Relaxed structures: Im-3m Na(111) on P-62m TaN(10-10)

1 cell of Na(111) on 2 of TaN(10-10), with [1-10] along [0001]; the film is strained by +1.4% and −1.8% in the plane and +0.4% along its normal. The learned potential PET-MAD placed the film on the substrate, for up to three pairs of terminations. DFT then relaxed up to 6 Å on each side of the interface, with the rest of the substrate held and the rest of the film rigid, and the same atoms of each slab alone.

The interface (N18Na10Ta18), relaxed in r2SCAN+rVV10:
46
Lattice="-5.81 0 0 -2.905 -5.1927 0 0 0 38.4" pbc="T T F"
Ta -7.262 -4.957 7.434
Ta -4.357 -4.957 7.434
N -5.805 -3.502 7.409
N -2.9 -3.502 7.409
N -5.808 -0.958 8.36
N -2.903 -0.958 8.36
Ta -4.355 -2.541 8.698
Ta -1.45 -2.541 8.698
N -5.808 -3.151 10.193
N -2.903 -3.151 10.193
Ta -5.809 0 10.227
Ta -2.904 0 10.227
Ta -7.262 -2.598 11.705
Ta -4.357 -2.598 11.705
N -5.81 -1.02 11.983
N -2.905 -1.02 11.983
N -5.81 -3.616 12.948
N -2.905 -3.616 12.948
Ta -4.357 0 13.215
Ta -1.452 0 13.215
Ta -5.81 -2.593 14.706
Ta -2.905 -2.593 14.706
N -5.809 -0.556 14.711
N -2.905 -0.556 14.711
Ta -7.262 -5.185 16.212
Ta -4.357 -5.184 16.21
N -5.807 -3.609 16.454
N -2.905 -3.609 16.454
N -5.809 -0.995 17.465
N -2.906 -0.995 17.465
Ta -7.261 -2.607 17.727
Ta -4.356 -2.608 17.735
Ta -5.828 -5.104 19.18
Ta -2.885 -5.105 19.18
N -5.809 -3.163 19.154
N -2.901 -3.164 19.154
Na -1.454 -2.303 20.868
Na -4.356 -2.839 21.054
Na -7.229 -5.106 22.546
Na -1.404 -1.36 24.066
Na -4.306 -3.153 25.01
Na -7.212 -4.907 26.33
Na -1.402 -1.465 27.581
Na -4.304 -3.211 28.88
Na -7.208 -4.968 29.868
Na -1.399 -1.544 31.068

The strained slab of Im-3m Na(111) alone (Na10), relaxed in r2SCAN+rVV10:
10
Lattice="-5.81 0 0 -2.905 -5.1927 0 0 0 24" pbc="T T F"
Na -1.396 -1.396 6.706
Na -4.3 -3.158 7.982
Na -7.205 -4.918 8.896
Na -1.396 -1.479 10.226
Na -4.301 -3.237 11.515
Na -7.204 -4.993 12.557
Na -1.394 -1.551 13.808
Na -4.297 -3.297 15.107
Na -7.2 -5.054 16.095
Na -1.391 -1.63 17.294

The interface (N18Na10Ta18), relaxed in r2SCAN+rVV10:
46
Lattice="-5.81 0 0 -2.905 -5.1927 0 0 0 38.4" pbc="T T F"
N -5.805 -1.078 7.542
N -2.9 -1.078 7.542
Ta -4.352 -2.387 7.923
Ta -1.448 -2.387 7.923
Ta -5.809 -5.175 9.198
Ta -2.904 -5.175 9.198
N -5.806 -3.151 9.287
N -2.901 -3.151 9.287
Ta -4.356 -2.592 10.79
Ta -1.451 -2.592 10.79
N -5.809 -0.996 10.993
N -2.904 -0.996 10.993
N -5.809 -3.608 12.019
N -2.904 -3.608 12.019
Ta -7.262 -5.19 12.26
Ta -4.357 -5.19 12.26
Ta -5.81 -2.596 13.773
Ta -2.905 -2.596 13.773
N -5.81 -0.557 13.773
N -2.905 -0.557 13.773
Ta -4.356 -0.002 15.279
Ta -1.453 -0.002 15.279
N -5.809 -3.622 15.516
N -2.904 -3.622 15.517
N -5.81 -0.995 16.539
N -2.905 -0.993 16.544
Ta -7.262 -2.602 16.74
Ta -4.357 -2.602 16.74
N -5.809 -3.18 18.2
N -2.904 -3.175 18.204
Ta -5.809 -0.016 18.355
Ta -2.906 -0.015 18.366
Ta -4.355 -2.514 19.629
Ta -1.456 -2.516 19.628
N -5.816 -1.188 20.053
N -2.91 -1.185 20.103
Na -7.308 -5.06 21.409
Na -4.325 -5.06 21.407
Na -2.914 -2.259 22.786
Na -5.818 -3.338 24.111
Na -2.912 -5.117 25.182
Na -2.917 -1.592 26.428
Na -5.822 -3.343 27.68
Na -2.915 -5.089 28.978
Na -2.913 -1.653 29.966
Na -5.819 -3.421 31.166

The interface (N18Na10Ta18), relaxed in r2SCAN+rVV10:
46
Lattice="-5.81 0 0 -2.905 -5.1927 0 0 0 38.4" pbc="T T F"
Ta -5.803 -2.547 7.258
Ta -2.898 -2.547 7.258
N -5.807 -0.665 7.395
N -2.902 -0.665 7.395
Ta -4.354 -0.034 8.752
Ta -1.449 -0.034 8.752
N -5.806 -3.564 8.977
N -2.901 -3.564 8.977
N -5.807 -0.995 10.063
N -2.902 -0.995 10.063
Ta -4.355 -2.581 10.287
Ta -1.45 -2.581 10.287
Ta -5.808 -5.181 11.803
Ta -2.903 -5.181 11.803
N -5.808 -3.161 11.781
N -2.903 -3.161 11.781
Ta -4.357 -2.596 13.293
Ta -1.453 -2.596 13.293
N -5.81 -1.02 13.56
N -2.905 -1.02 13.56
N -5.81 -3.616 14.524
N -2.905 -3.615 14.525
Ta -4.358 0 14.789
Ta -1.452 0 14.789
Ta -5.809 -2.603 16.293
Ta -2.906 -2.601 16.293
N -5.81 -0.558 16.285
N -2.905 -0.558 16.281
Ta -7.265 -5.168 17.773
Ta -4.355 -5.168 17.774
N -5.811 -3.614 18.08
N -2.904 -3.613 18.081
N -5.812 -0.991 19.05
N -2.908 -0.979 19.017
Ta -4.355 -2.491 19.15
Ta -1.456 -2.489 19.151
Na -5.816 -4.842 20.971
Na -5.817 -1.263 21.852
Na -2.914 -3.089 22.47
Na -5.815 -4.857 24.313
Na -5.816 -1.388 25.399
Na -2.92 -3.149 26.569
Na -5.825 -4.9 27.82
Na -5.823 -1.453 29.118
Na -2.916 -3.21 30.106
Na -5.822 -4.979 31.306
